Relaxed point defects in Mg2Ni3O8 (C2/m)

Each is one defect in a periodic cell, named by the atoms that it adds and removes. Nearby atoms may have rearranged, and its site needn't be the most stable one. Unless it was free, the lattice is the bulk crystal's, which may come from another functional.

Pt in place of one Ni atom (Mg26Ni38O104Pt), loosely relaxed in r2SCAN:
169
Lattice="-1.466 11.1714 4.5119 -11.4039 0 4.513 2.0369 -8.3786 9.0234" pbc="T T T"
Pt -0.001 0.001 0.004
O -4.534 0 1.978
Ni -0.775 -1.437 2.339
Ni -0.776 1.441 2.339
Ni -0.735 4.168 2.27
O -1.919 2.827 2.616
O -1.937 0.002 2.773
Mg -8.355 0.001 3.846
Mg -3.454 2.799 3.905
O -5.157 -1.523 4.02
O -5.156 1.528 4.024
O -5.155 4.062 4.025
O -0.209 -1.269 4.088
O -0.208 1.272 4.089
Ni -6.432 2.794 4.513
Ni -1.466 5.596 4.519
Ni -1.482 0.002 4.567
O -7.703 -1.52 5.009
O -2.762 -1.264 5.04
O -2.761 1.269 5.042
O -7.702 1.524 5.009
O -7.712 4.059 4.999
O -2.746 4.331 5.02
O -2.747 6.859 5.013
O -2.849 9.858 5.096
Mg 0.506 -2.802 5.185
Mg -4.464 0.001 5.166
Mg -9.42 2.805 5.169
Mg -4.458 5.591 5.164
O -5.993 -2.789 6.321
O -5.992 2.795 6.325
O -10.968 5.578 6.321
O -1.028 5.594 6.333
O -5.998 8.38 6.325
O -1.039 -0.001 6.374
O -1.032 -2.795 6.5
O -11.003 0.001 6.463
O -5.986 0.001 6.484
O -10.976 2.781 6.495
O -1.026 2.797 6.503
O -5.99 5.59 6.477
O -1.037 8.396 6.494
Ni -2.204 -4.168 6.781
Ni -7.163 -1.369 6.767
Ni -2.209 -1.425 6.797
Ni -7.161 1.372 6.766
Ni -2.205 1.426 6.8
Ni -7.163 4.217 6.762
Ni -2.198 4.171 6.782
Ni -7.168 6.959 6.765
Ni -2.2 7.009 6.785
Ni -7.168 9.795 6.766
O -3.38 -2.8 7.075
O -8.34 0.002 7.057
O -3.373 2.804 7.078
O -8.34 5.587 7.052
O -3.385 8.35 7.128
O -8.334 -2.792 7.198
O -3.374 0.001 7.237
O -8.332 2.795 7.194
O -3.366 5.59 7.221
O -8.338 8.38 7.205
Mg 0.054 -5.575 8.367
Mg -4.91 -2.793 8.386
Mg -9.888 -0.002 8.379
Mg 0.061 -0.015 8.355
Mg -4.909 2.794 8.385
Mg -9.875 5.594 8.366
Mg -4.922 8.378 8.414
O -11.488 9.859 8.439
O -1.654 -4.325 8.543
O -6.617 -4.056 8.517
O -6.621 -1.529 8.532
O -6.618 1.53 8.53
O -6.618 4.061 8.525
O -11.588 4.333 8.544
O -1.651 4.327 8.545
O -1.649 6.849 8.546
O -11.59 6.859 8.528
O -6.622 7.115 8.53
O -1.658 -1.271 8.558
O -1.655 1.262 8.56
Ni -2.934 -5.589 9.027
Ni -7.901 -2.794 9.013
Ni -2.933 -0.002 9.042
Ni -7.899 2.795 9.005
Ni -2.932 5.588 9.034
Ni -7.899 8.382 9.021
O -4.211 -4.322 9.518
O -9.184 -4.056 9.502
O 0.757 -4.065 9.52
O -9.182 -1.534 9.502
O 0.755 -1.54 9.504
O -4.215 -1.267 9.523
O -4.215 1.263 9.518
O -9.178 1.531 9.488
O -9.175 4.064 9.49
O -4.212 4.322 9.516
O -4.215 6.849 9.53
O -9.179 7.119 9.505
O 0.653 -7.064 9.608
Mg -5.911 -5.585 9.634
Mg -0.957 -2.801 9.682
Mg -5.924 -0.001 9.663
Mg -10.893 2.808 9.693
Mg -0.944 2.796 9.67
Mg -5.922 5.586 9.661
Mg -10.887 8.369 9.68
O -2.494 -5.587 10.842
O -7.467 -2.797 10.826
O -7.459 2.792 10.811
O -2.499 5.585 10.849
O -7.447 -5.556 10.92
O -2.5 -0.002 10.854
O -2.493 -2.793 10.995
O -7.459 -0.01 10.97
O -2.493 2.792 10.991
O -7.453 5.593 10.973
Ni -8.628 1.367 11.248
Ni -8.624 4.218 11.25
Ni -3.665 -7.002 11.281
Ni -8.633 -4.216 11.263
Ni -3.665 -4.166 11.283
Ni -8.635 -1.378 11.265
Ni -3.67 -1.424 11.285
Ni -3.671 1.421 11.281
Ni -3.67 4.162 11.28
Ni -8.629 6.962 11.267
O -9.806 -0.004 11.545
O -9.801 5.589 11.548
O -9.796 -5.603 11.554
O -4.843 -2.796 11.57
O 0.143 0.013 11.553
O -4.846 2.793 11.563
O 0.171 2.792 11.587
O -4.835 -5.587 11.722
O -9.805 -2.801 11.714
O 0.135 -2.785 11.726
O -4.841 -0.002 11.722
O -9.793 2.794 11.673
O -4.839 5.582 11.726
Mg -6.374 -2.798 12.884
Mg -1.413 -0.012 12.879
Mg -6.368 2.792 12.882
Mg -11.339 5.595 12.863
O -7.984 -7.066 12.951
O -8.086 -4.066 13.035
O -8.087 -1.538 13.028
O -3.122 -1.266 13.049
O -3.131 1.269 13.039
O -8.072 1.525 13.006
O -8.071 4.058 13.008
O -3.13 4.314 13.038
Ni -9.367 -2.803 13.529
Ni -4.401 -0.001 13.535
Ni -9.351 2.791 13.48
O -5.678 -1.269 14.023
O -5.677 1.265 14.023
O -10.625 1.521 13.959
O -10.624 4.062 13.959
O -5.676 4.317 14.027
Mg -7.379 -0.006 14.142
Mg -2.477 2.792 14.202
O -8.896 2.791 15.274
O -8.914 -0.034 15.431
Ni -10.057 1.352 15.707
Ni -10.057 4.231 15.708
Ni -10.098 -1.375 15.778
O -6.299 2.793 16.069

Cu in place of one Ni atom (CuMg12Ni17O48, charge +1), loosely relaxed in r2SCAN:
78
Lattice="2.9321 0 -9.0239 4.969 8.3786 -0.0005 4.969 -8.3786 -0.0005" pbc="T T T"
Ni 7.907 2.794 -9.022
O 11.586 1.261 -8.553
O 6.624 -4.051 -8.534
O 6.623 -1.522 -8.534
O 11.586 -1.27 -8.532
O 6.624 1.528 -8.533
O 6.628 4.059 -8.533
Mg 4.905 -2.792 -8.381
Mg 9.864 -0.01 -8.394
Mg 4.92 2.796 -8.402
O 8.338 -2.785 -7.207
O 3.377 -0.015 -7.217
O 8.34 2.792 -7.204
O 8.342 0.002 -7.069
O 8.343 5.583 -7.057
O 8.36 -5.549 -7.045
Cu 7.167 -6.948 -6.769
Ni 7.169 -4.187 -6.769
Ni 7.168 -1.366 -6.769
Ni 7.167 1.373 -6.768
Ni 7.168 4.21 -6.768
Ni 7.167 6.944 -6.768
O 5.977 -5.549 -6.493
O 5.993 0.002 -6.469
O 5.994 5.582 -6.477
O 5.998 -2.786 -6.332
O 10.957 -0.018 -6.32
O 5.995 2.793 -6.33
Mg 9.43 -2.792 -5.155
Mg 4.471 -0.01 -5.144
Mg 9.415 2.795 -5.139
O 7.713 -4.051 -5.004
O 7.713 -1.522 -5.005
O 2.749 -1.269 -5.004
O 2.748 1.262 -4.985
O 7.709 1.527 -5.004
O 7.707 4.058 -5.003
Ni 6.433 -2.789 -4.511
Ni 6.428 2.793 -4.513
Ni 6.435 8.37 -4.505
O 5.157 -4.057 -4.021
O 5.153 -1.531 -4.018
O 10.127 -1.265 -4.02
O 10.125 1.26 -4.022
O 5.146 1.527 -4.019
O 5.154 4.061 -4.02
Mg 3.437 -2.798 -3.86
Mg 8.404 0.002 -3.863
Mg 3.443 2.813 -3.847
O 6.869 -2.792 -2.701
O 1.901 -0.001 -2.697
O 6.868 2.793 -2.699
O 6.871 0.002 -2.551
O 6.876 -5.588 -2.541
O 6.876 5.586 -2.541
Ni 5.701 -6.958 -2.257
Ni 5.702 -4.214 -2.258
Ni 5.701 -1.371 -2.257
Ni 5.701 1.372 -2.257
Ni 5.702 4.215 -2.256
Ni 5.702 6.954 -2.256
O 4.527 -5.587 -1.973
O 4.53 0.001 -1.965
O 4.528 5.586 -1.971
O 4.534 -2.792 -1.815
O 9.501 -0.002 -1.817
O 4.535 2.793 -1.812
Mg 7.966 -2.798 -0.653
Mg 2.999 0.002 -0.65
Mg 7.959 2.812 -0.669
O 6.248 -4.056 -0.494
O 6.251 -1.531 -0.497
O 1.277 -1.265 -0.492
O 1.277 1.261 -0.492
O 6.255 1.526 -0.494
O 6.25 4.06 -0.492
Ni 4.971 -2.788 -0.004
Ni 4.968 8.37 -0.009

Cu in place of one Ni atom (CuMg26Ni38O104, charge -1), relaxed in r2SCAN:
169
Lattice="-1.466 11.1714 4.5119 -11.4039 0 4.513 2.0369 -8.3786 9.0234" pbc="T T T"
Cu 0 0 0
O -4.523 0 1.967
Ni -0.713 -1.405 2.334
Ni -0.712 1.41 2.333
Ni -0.727 4.161 2.268
O -1.909 2.804 2.569
O -1.897 0.002 2.757
Mg -8.445 0 3.834
Mg -3.437 2.797 3.877
O -5.16 -1.523 4.018
O -5.159 1.527 4.022
O -5.159 4.057 4.028
O -0.224 -1.281 4.123
O -0.223 1.282 4.122
Ni -6.444 2.789 4.508
Ni -1.468 5.595 4.516
Ni -1.487 0.001 4.567
O -7.729 -1.517 4.996
O -2.772 -1.268 5.037
O -2.771 1.271 5.036
O -7.729 1.52 4.996
O -7.727 4.05 4.997
O -2.749 4.33 5.013
O -2.739 6.866 5.013
Mg -9.458 2.76 5.135
O -2.724 9.908 5.076
Mg 0.51 -2.808 5.194
Mg -4.468 0.002 5.162
Mg -4.454 5.593 5.161
O -5.999 -2.789 6.311
O -6 2.797 6.316
O -10.965 5.585 6.325
O -1.029 5.59 6.334
O -5.996 8.383 6.331
O -1.051 0 6.374
O -1.033 -2.795 6.506
O -5.993 0 6.472
O -10.946 2.786 6.521
O -1.033 2.799 6.504
O -5.996 5.591 6.466
O -1.01 8.389 6.519
O -10.909 0.001 6.589
Ni -2.202 -4.171 6.787
Ni -7.168 -1.369 6.762
Ni -2.215 -1.426 6.797
Ni -7.167 1.37 6.76
Ni -2.214 1.427 6.797
Ni -7.168 4.216 6.756
Ni -2.205 4.175 6.781
Ni -7.169 6.962 6.763
Ni -2.197 7.018 6.783
Ni -7.168 9.802 6.766
O -3.38 -2.804 7.086
O -8.33 0.001 7.076
O -3.38 2.806 7.079
O -8.343 5.589 7.051
O -3.378 8.375 7.08
O -8.331 -2.792 7.202
O -3.383 0 7.234
O -8.33 2.794 7.197
O -3.373 5.596 7.217
O -8.341 8.384 7.199
Mg 0.059 -0.018 8.348
Mg 0.092 -5.619 8.401
Mg -4.911 -2.8 8.389
Mg -9.91 -0.004 8.388
Mg -4.908 2.796 8.388
Mg -9.882 5.597 8.364
Mg -4.905 8.381 8.387
O -1.641 -4.335 8.546
O -6.614 -4.062 8.516
O -6.613 -1.533 8.525
O -6.612 1.531 8.523
O -6.614 4.063 8.519
O -11.59 4.332 8.548
O -1.659 4.332 8.543
O -11.601 6.864 8.527
O -1.657 6.854 8.549
O -6.626 7.12 8.528
O -11.612 9.906 8.461
O -1.662 -1.273 8.559
O -1.662 1.26 8.557
Ni -2.923 -5.595 9.033
Ni -7.895 -2.798 9.014
Ni -2.939 -0.003 9.042
Ni -7.894 2.796 9.005
Ni -2.938 5.59 9.033
Ni -7.91 8.387 9.014
O -4.207 -4.328 9.52
O -9.176 -4.061 9.498
O 0.768 -4.071 9.521
O -9.174 -1.539 9.505
O 0.757 -1.539 9.5
O -4.219 -1.271 9.529
O -4.221 1.262 9.525
O -9.171 1.533 9.491
O -9.171 4.065 9.489
O -4.22 4.325 9.523
O -4.219 6.855 9.532
O -9.192 7.127 9.502
O 0.779 -7.114 9.587
Mg -10.925 8.412 9.647
Mg -5.928 -5.589 9.66
Mg -0.951 -2.805 9.683
Mg -5.925 -0.003 9.66
Mg -10.892 2.811 9.7
Mg -0.923 2.796 9.66
Mg -5.922 5.592 9.659
O -2.492 -5.591 10.849
O -7.46 -2.803 10.831
O -7.45 2.793 10.814
O -2.502 5.585 10.846
O -2.503 -0.001 10.85
O -7.455 -5.582 10.968
O -2.49 -2.797 10.997
O -7.453 -0.013 10.969
O -2.503 2.792 10.972
O -7.453 5.597 10.962
Ni -3.665 -7.009 11.282
Ni -8.636 -4.226 11.265
Ni -3.664 -4.169 11.285
Ni -8.628 -1.383 11.266
Ni -3.665 -1.423 11.292
Ni -8.619 1.366 11.25
Ni -3.666 1.422 11.288
Ni -8.618 4.219 11.25
Ni -3.665 4.161 11.286
Ni -8.631 6.963 11.261
O -9.823 -5.597 11.529
O -9.8 -0.007 11.543
O 0.113 0.007 11.527
O 0.076 2.792 11.459
O -9.8 5.588 11.542
O -4.837 -2.798 11.581
O -4.84 2.792 11.576
O -4.837 -5.59 11.717
O -9.805 -2.798 11.714
O 0.132 -2.793 11.722
O -4.833 -0.004 11.732
O -9.782 2.793 11.674
O -4.834 5.582 11.736
Mg -6.379 -2.8 12.886
Mg -1.375 0.032 12.913
Mg -6.365 2.791 12.885
Mg -11.343 5.6 12.854
O -8.109 -7.116 12.972
O -8.094 -4.074 13.035
O -8.084 -1.537 13.035
O -8.062 1.521 13.012
O -8.061 4.06 13.011
O -3.106 -1.258 13.051
O -3.104 1.273 13.052
O -3.104 4.309 13.052
Ni -9.365 -2.803 13.532
Ni -4.389 0.003 13.54
Ni -9.347 2.791 13.481
O -10.61 1.51 13.925
O -10.609 4.073 13.925
O -5.674 -1.264 14.02
O -5.674 1.265 14.025
O -5.673 4.315 14.03
Mg -7.396 -0.005 14.171
Mg -2.388 2.792 14.214
O -8.936 2.79 15.291
O -8.924 -0.011 15.479
Ni -10.121 1.383 15.715
Ni -10.12 4.197 15.714
Ni -10.106 -1.369 15.779
O -6.31 2.793 16.081

Cu in place of one Ni atom (CuMg26Ni38O104, atomic moments summing to 0.9 μB), relaxed in r2SCAN:
169
Lattice="-1.466 11.1714 4.5119 -11.4039 0 4.513 2.0369 -8.3786 9.0234" pbc="T T T"
Cu 0.001 0 0
O -4.526 0 1.97
Ni -0.726 -1.415 2.294
Ni -0.725 1.417 2.295
Ni -0.73 4.162 2.261
O -1.908 2.796 2.558
O -1.9 0.001 2.726
Mg -8.408 0.001 3.851
Mg -3.443 2.795 3.873
O -5.158 -1.526 4.021
O -5.158 1.528 4.022
O -5.158 4.058 4.024
O -0.206 -1.273 4.064
O -0.205 1.273 4.065
Ni -1.479 0 4.538
Ni -6.438 2.793 4.51
Ni -1.467 5.59 4.513
O -7.72 -1.523 5.001
O -2.758 -1.266 5.017
O -2.757 1.268 5.018
O -7.719 1.525 5
O -7.717 4.056 5.002
O -2.746 4.325 5.007
O -2.743 6.857 5.006
O -2.749 9.899 5.042
Mg 0.509 -2.801 5.173
Mg -4.466 0.001 5.162
Mg -9.434 2.789 5.16
Mg -4.46 5.588 5.16
O -5.998 -2.792 6.322
O -1.04 0 6.346
O -5.998 2.794 6.323
O -10.968 5.585 6.327
O -1.031 5.59 6.329
O -5.998 8.38 6.329
O -1.028 -2.794 6.488
O -10.944 0 6.452
O -5.994 0 6.477
O -10.955 2.788 6.499
O -1.026 2.796 6.49
O -5.993 5.588 6.476
O -1.018 8.385 6.496
Ni -2.2 -4.167 6.773
Ni -7.167 -1.371 6.767
Ni -2.206 -1.424 6.78
Ni -7.166 1.372 6.766
Ni -2.204 1.425 6.781
Ni -7.167 4.215 6.765
Ni -2.2 4.168 6.773
Ni -7.168 6.959 6.767
Ni -2.198 7.014 6.773
Ni -7.168 9.8 6.768
O -3.376 -2.798 7.067
O -8.336 0.001 7.064
O -3.376 2.799 7.067
O -8.342 5.587 7.057
O -3.376 8.379 7.069
O -8.335 -2.792 7.207
O -3.373 0.001 7.22
O -8.334 2.794 7.204
O -3.368 5.591 7.212
O -8.338 8.38 7.206
Mg 0.068 -5.592 8.377
Mg -4.907 -2.795 8.382
Mg -9.886 -0.002 8.379
Mg 0.061 -0.01 8.364
Mg -4.907 2.794 8.382
Mg -9.876 5.59 8.375
Mg -4.91 8.379 8.384
O -1.648 -4.325 8.536
O -6.619 -4.059 8.529
O -6.619 -1.529 8.531
O -1.657 -1.268 8.542
O -1.655 1.264 8.543
O -6.618 1.528 8.529
O -6.618 4.06 8.529
O -11.59 4.326 8.54
O -1.654 4.324 8.538
O -11.594 6.858 8.531
O -1.653 6.852 8.538
O -6.625 7.116 8.533
O -11.587 9.899 8.493
Ni -2.927 -5.589 9.027
Ni -7.899 -2.795 9.02
Ni -2.934 -0.001 9.032
Ni -7.898 2.794 9.016
Ni -2.933 5.588 9.028
Ni -7.905 8.382 9.021
O -4.207 -4.323 9.515
O -9.179 -4.059 9.51
O 0.762 -4.065 9.517
O -9.179 -1.532 9.51
O 0.758 -1.534 9.509
O -4.214 -1.267 9.519
O -4.214 1.265 9.519
O -9.177 1.529 9.504
O -9.176 4.061 9.506
O -4.213 4.322 9.517
O -4.214 6.852 9.52
O -9.184 7.118 9.512
O 0.755 -7.106 9.554
Mg -5.922 -5.586 9.664
Mg -0.956 -2.797 9.674
Mg -5.925 -0.001 9.667
Mg -10.893 2.803 9.684
Mg -0.947 2.794 9.669
Mg -5.925 5.588 9.667
Mg -10.901 8.384 9.67
O -2.494 -5.588 10.842
O -7.465 -2.798 10.836
O -2.498 -0.001 10.844
O -7.46 2.792 10.828
O -2.497 5.585 10.841
O -7.457 -5.586 10.979
O -2.49 -2.794 10.991
O -7.457 -0.007 10.981
O -2.496 2.792 10.984
O -7.456 5.591 10.981
Ni -3.664 -7.007 11.281
Ni -8.634 -4.221 11.275
Ni -3.664 -4.166 11.281
Ni -8.633 -1.376 11.275
Ni -3.665 -1.422 11.283
Ni -8.628 1.367 11.267
Ni -3.666 1.421 11.282
Ni -8.626 4.217 11.268
Ni -3.665 4.164 11.281
Ni -8.632 6.96 11.275
O 0.123 0.005 11.55
O -9.815 -5.593 11.552
O -4.839 -2.795 11.572
O -9.806 -0.003 11.558
O -4.838 2.793 11.571
O 0.112 2.793 11.596
O -9.804 5.587 11.561
O -4.834 -5.587 11.719
O -9.802 -2.797 11.719
O 0.136 -2.792 11.721
O -4.833 -0.001 11.725
O -9.792 2.793 11.702
O -4.833 5.584 11.726
Mg -6.372 -2.795 12.888
Mg -1.398 0.004 12.889
Mg -6.366 2.792 12.887
Mg -11.342 5.593 12.875
O -8.083 -7.106 13.006
O -8.089 -4.065 13.042
O -8.086 -1.533 13.041
O -3.115 -1.263 13.046
O -3.113 1.268 13.048
O -8.076 1.525 13.03
O -8.075 4.059 13.031
O -3.112 4.316 13.048
Ni -9.366 -2.798 13.535
Ni -4.394 0.001 13.538
Ni -9.354 2.792 13.51
O -5.674 -1.265 14.024
O -5.674 1.265 14.026
O -10.628 1.52 13.983
O -10.627 4.065 13.984
O -5.674 4.319 14.027
Mg -7.389 -0.003 14.175
Mg -2.423 2.792 14.198
O -8.932 2.792 15.321
O -8.924 -0.004 15.49
Ni -10.102 -1.369 15.787
Ni -10.107 1.376 15.753
Ni -10.107 4.208 15.754
O -6.306 2.793 16.078

Mn in place of one Ni atom (Mg12MnNi17O48, charge +3, atomic moments summing to 3.8 μB), loosely relaxed in r2SCAN:
78
Lattice="2.9321 0 -9.0239 4.969 8.3786 -0.0005 4.969 -8.3786 -0.0005" pbc="T T T"
Ni 7.907 8.364 -9.023
O 6.613 -4.054 -8.532
O 6.626 -1.524 -8.534
O 11.59 -1.272 -8.532
O 11.593 1.243 -8.519
O 6.63 1.529 -8.534
O 6.631 4.058 -8.534
Mg 4.915 -2.791 -8.38
Mg 9.87 -0.019 -8.38
Mg 4.937 2.794 -8.395
O 8.333 -2.78 -7.213
O 3.378 -0.017 -7.221
O 8.337 2.794 -7.21
O 8.337 -5.562 -7.093
O 8.332 0.008 -7.065
O 8.332 5.583 -7.071
Mn 7.169 -6.877 -6.769
Ni 7.169 -4.174 -6.769
Ni 7.168 -1.353 -6.768
Ni 7.168 1.373 -6.768
Ni 7.168 4.22 -6.768
Ni 7.169 6.953 -6.769
O 6.004 0.008 -6.472
O 6.005 5.583 -6.466
O 6 -5.562 -6.444
O 6.004 -2.78 -6.324
O 10.959 -0.017 -6.316
O 5.999 2.794 -6.327
Mg 9.423 -2.792 -5.157
Mg 4.466 -0.019 -5.155
Mg 9.4 2.794 -5.143
O 7.724 -4.054 -5.005
O 7.711 -1.524 -5.003
O 2.746 -1.272 -5.005
O 2.745 1.243 -5.018
O 7.706 1.529 -5.002
O 7.706 4.058 -5.003
Ni 6.439 -2.796 -4.508
Ni 6.43 2.792 -4.513
Ni 6.431 8.364 -4.513
O 5.166 -4.064 -4.021
O 5.16 -1.538 -4.018
O 10.132 -1.271 -4.018
O 10.133 1.26 -4.024
O 5.154 1.524 -4.021
O 5.157 4.056 -4.018
Mg 3.452 -2.798 -3.862
Mg 8.425 0.002 -3.867
Mg 3.454 2.792 -3.84
O 6.869 -2.798 -2.697
O 1.901 -0.012 -2.695
O 6.867 2.789 -2.701
O 6.865 -0.004 -2.561
O 6.865 5.579 -2.557
O 6.871 -5.598 -2.548
Ni 5.703 -6.966 -2.257
Ni 5.702 -4.228 -2.256
Ni 5.703 -1.373 -2.257
Ni 5.703 1.363 -2.257
Ni 5.702 4.214 -2.256
Ni 5.701 6.946 -2.257
O 4.534 -5.598 -1.964
O 4.541 -0.004 -1.952
O 4.538 5.579 -1.956
O 4.536 -2.798 -1.816
O 9.503 -0.012 -1.817
O 4.538 2.788 -1.813
Mg 7.951 2.792 -0.674
Mg 7.951 -2.798 -0.65
Mg 2.981 0.002 -0.647
O 6.238 -4.064 -0.492
O 6.244 -1.537 -0.495
O 1.273 -1.272 -0.495
O 1.273 1.259 -0.489
O 6.251 1.524 -0.493
O 6.248 4.056 -0.495
Ni 4.966 -2.796 -0.005
Ni 4.975 2.792 0

Mn in place of one Ni atom (Mg12MnNi17O48, charge -1), loosely relaxed in r2SCAN:
78
Lattice="2.9321 0 -9.0239 4.969 8.3786 -0.0005 4.969 -8.3786 -0.0005" pbc="T T T"
Ni 2.936 -0.007 -9.015
Ni 7.907 2.798 -9.017
O 6.598 -4.041 -8.551
O 6.618 -1.51 -8.528
O 11.576 -1.264 -8.535
O 11.582 1.25 -8.494
O 6.624 1.533 -8.531
O 6.624 4.064 -8.534
Mg 4.908 -2.786 -8.367
Mg 9.873 -0.014 -8.365
Mg 4.936 2.807 -8.38
O 8.34 -2.764 -7.205
O 3.377 -0.021 -7.212
O 8.348 2.797 -7.201
O 8.321 -5.554 -7.112
O 8.348 0.018 -7.054
O 8.348 5.579 -7.057
Mn 7.176 -6.87 -6.765
Ni 7.17 -4.169 -6.761
Ni 7.17 -1.351 -6.761
Ni 7.17 1.382 -6.762
Ni 7.169 4.219 -6.762
Ni 7.17 6.961 -6.761
O 5.992 0.018 -6.469
O 5.99 5.579 -6.465
O 6.017 -5.55 -6.419
O 5.998 -2.762 -6.317
O 10.966 -0.02 -6.312
O 5.991 2.797 -6.324
Mg 9.43 -2.786 -5.155
Mg 4.467 -0.014 -5.158
Mg 9.408 2.807 -5.151
O 7.742 -4.043 -4.971
O 7.722 -1.511 -4.995
O 2.763 -1.261 -4.987
O 2.759 1.252 -5.029
O 7.717 1.534 -4.994
O 7.717 4.064 -4.992
Ni 6.448 -2.782 -4.5
Ni 6.434 2.798 -4.507
Ni 6.434 8.374 -4.507
O 5.166 -4.053 -4.018
O 5.161 -1.522 -4.016
O 10.122 -1.266 -4.012
O 10.124 1.28 -4.021
O 5.148 1.532 -4.021
O 5.158 4.061 -4.019
Mg 3.449 -2.784 -3.856
Mg 8.421 0.011 -3.855
Mg 3.45 2.797 -3.841
O 6.876 -2.787 -2.673
O 1.904 0.007 -2.681
O 6.874 2.797 -2.689
O 6.881 -5.582 -2.545
O 6.882 0.007 -2.546
O 6.881 5.59 -2.543
Ni 5.704 -1.364 -2.25
Ni 5.704 1.375 -2.25
Ni 5.704 4.221 -2.25
Ni 5.704 6.963 -2.25
Ni 5.704 -6.951 -2.249
Ni 5.703 -4.209 -2.249
O 4.527 -5.583 -1.951
O 4.525 0.007 -1.957
O 4.526 5.59 -1.959
O 4.53 -2.786 -1.827
O 9.503 0.007 -1.819
O 4.534 2.796 -1.812
Mg 7.956 2.797 -0.656
Mg 7.958 -2.784 -0.645
Mg 2.987 0.009 -0.646
O 6.241 -4.052 -0.48
O 6.246 -1.521 -0.485
O 1.285 -1.267 -0.488
O 1.285 1.279 -0.478
O 6.26 1.531 -0.48
O 6.251 4.061 -0.481
Ni 4.959 -2.781 0

Mn in place of one Ni atom (Mg12MnNi17O48, charge +1, atomic moments summing to 2 μB), loosely relaxed in r2SCAN:
78
Lattice="2.9321 0 -9.0239 4.969 8.3786 -0.0005 4.969 -8.3786 -0.0005" pbc="T T T"
O 6.606 -4.059 -8.531
O 6.621 -1.528 -8.534
O 11.591 -1.269 -8.533
O 11.582 1.249 -8.53
O 6.625 1.527 -8.534
O 6.627 4.061 -8.535
Mg 4.898 -2.789 -8.382
Mg 9.859 -0.018 -8.385
Mg 4.942 2.796 -8.389
O 8.333 -2.791 -7.213
O 3.381 -0.011 -7.22
O 8.338 2.793 -7.209
O 8.34 -5.566 -7.101
O 8.339 0.003 -7.058
O 8.343 5.585 -7.055
Mn 7.168 -6.892 -6.768
Ni 7.168 -4.182 -6.768
Ni 7.168 -1.365 -6.768
Ni 7.168 1.374 -6.768
Ni 7.168 4.218 -6.768
Ni 7.168 6.958 -6.768
O 5.997 0.003 -6.479
O 5.993 5.585 -6.481
O 5.996 -5.566 -6.436
O 6.003 -2.791 -6.324
O 10.956 -0.011 -6.317
O 5.998 2.793 -6.328
Mg 9.439 -2.789 -5.155
Mg 4.478 -0.018 -5.153
Mg 9.394 2.796 -5.148
O 7.731 -4.059 -5.006
O 7.715 -1.528 -5.003
O 2.745 -1.268 -5.004
O 2.755 1.249 -5.007
O 7.711 1.527 -5.003
O 7.71 4.061 -5.002
Ni 6.441 -2.798 -4.509
Ni 6.433 2.792 -4.513
Ni 6.433 8.368 -4.512
O 5.16 -4.065 -4.021
O 5.162 -1.54 -4.02
O 10.128 -1.265 -4.018
O 10.126 1.263 -4.023
O 5.158 1.523 -4.022
O 5.157 4.058 -4.019
Mg 3.44 -2.794 -3.865
Mg 8.405 -0.001 -3.865
Mg 3.464 2.79 -3.837
O 6.871 -2.805 -2.696
O 1.901 -0.003 -2.694
O 6.87 2.791 -2.697
O 6.874 -5.595 -2.553
O 6.877 -0.008 -2.54
O 6.876 5.585 -2.546
Ni 5.702 -6.963 -2.257
Ni 5.702 -4.225 -2.257
Ni 5.702 -1.38 -2.257
Ni 5.702 1.365 -2.256
Ni 5.702 4.214 -2.256
Ni 5.702 6.954 -2.257
O 4.531 -5.595 -1.959
O 4.528 -0.008 -1.973
O 4.529 5.585 -1.967
O 4.534 -2.806 -1.817
O 9.504 -0.003 -1.819
O 4.535 2.791 -1.816
Mg 7.941 2.79 -0.677
Mg 7.965 -2.794 -0.648
Mg 3 -0.001 -0.648
O 6.244 -4.065 -0.493
O 6.244 -1.54 -0.493
O 1.277 -1.265 -0.495
O 1.279 1.263 -0.49
O 6.247 1.523 -0.491
O 6.248 4.058 -0.494
Ni 4.963 -2.798 -0.004
Ni 4.972 2.792 0
Ni 4.972 8.368 -0.001
